Relaxed crystal structures

LiSbO3 (Pnna), relaxed in PBE:
{"group": "Pnna", "cell": {"a": 5.263, "b": 4.979, "c": 8.631}, "sites": [["Li", "4c", 0.25, 0, 0.19], ["Sb", "4c", 0.25, 0, 0.595], ["O", "4d", 0.5899, 0.25, 0.25], ["O", "8e", 0.0752, 0.2065, 0.4189]]}

LiSbO3 (C2/m), relaxed in PBE:
{"group": "C2/m", "cell": {"a": 5.373, "b": 9.133, "c": 5.409, "beta": 113.84}, "sites": [["Sb", "4g", 0, 0.1692, 0], ["Li", "4i", 0.6601, 0, 0.3554], ["O", "4i", 0.2203, 0, 0.2347], ["O", "8j", 0.27, 0.3218, 0.2164]]}

LiSbO3 (R-3), relaxed in PBE:
{"group": "R-3", "cell": {"a": 5.279, "c": 14.818}, "sites": [["Li", "6c", 0, 0, 0.3743], ["Sb", "6c", 0, 0, 0.1595], ["O", "18f", 0.3211, 0.0253, 0.2421]]}

LiSbO3 (R3c), relaxed in PBE:
{"group": "R3c", "cell": {"a": 5.188, "c": 13.728}, "sites": [["Li", "6a", 0, 0, 0.283], ["Sb", "6a", 0, 0, -0.0014], ["O", "18b", 0.0393, 0.349, 0.0725]]}

LiMgSbO4 (P2/c), relaxed in PBE:
{"group": "P2/c", "cell": {"a": 5.603, "b": 5.782, "c": 5.621, "beta": 117.42}, "sites": [["Sb", "2e", 0, 0.1339, 0.25], ["Li", "2e", 0, 0.6207, 0.25], ["Mg", "2f", 0.5, 0.3945, 0.25], ["O", "4g", 0.1938, 0.1299, 0.0161], ["O", "4g", 0.2634, 0.3773, 0.4462]]}

LiSbO2 (P21/c), relaxed in PBE:
{"group": "P2_1/c", "cell": {"a": 9.425, "b": 5.313, "c": 5.05, "beta": 92.38}, "sites": [["Li", "4e", 0.0016, 0.2494, -0.0015], ["Sb", "4e", 0.297, 0.0186, 0.2598], ["O", "4e", 0.0897, -0.0079, 0.2591], ["O", "4e", 0.3047, 0.3799, 0.3767]]}

NaLiSb2O4 (Pc), relaxed in PBE:
{"group": "Pc", "cell": {"a": 10.277, "b": 5.942, "c": 5.006, "beta": 89.52}, "sites": [["Li", "2a", 0, 0.1467, 0], ["Na", "2a", 0.1437, 0.6784, 0.0248], ["Sb", "2a", 0.3657, 0.288, 0.0498], ["Sb", "2a", 0.7895, 1.2948, 0.6366], ["O", "2a", 0.178, 0.2711, 0.036], ["O", "2a", 0.9564, 0.1538, 0.6107], ["O", "2a", 0.3737, 0.3831, 0.4396], ["O", "2a", 0.8298, 0.6145, 0.5195]]}

LiSbO2 (Pc), relaxed in PBE:
{"group": "Pc", "cell": {"a": 9.408, "b": 5.724, "c": 5.236, "beta": 87.21}, "sites": [["Li", "2a", 0, 0.1346, 0], ["Li", "2a", 0.0888, 0.6135, -0.0287], ["Sb", "2a", 0.3538, 0.2893, 0.0902], ["Sb", "2a", 0.7645, 1.2887, 0.6713], ["O", "2a", 0.1484, 0.3235, 0.1235], ["O", "2a", 0.9571, 0.1723, 0.633], ["O", "2a", 0.3905, 0.3882, 0.4481], ["O", "2a", 0.8005, 0.6146, 0.5352]]}

LiSbO3 (Fddd), relaxed in PBE:
{"group": "Fddd", "origin": 2, "cell": {"a": 5.902, "b": 9.338, "c": 17.943}, "sites": [["Sb", "16g", 0.125, 0.125, 0.7105], ["Li", "16g", 0.125, 0.125, 0.8861], ["O", "16e", 0.8487, 0.125, 0.125], ["O", "32h", 0.636, 0.3428, 0.04]]}
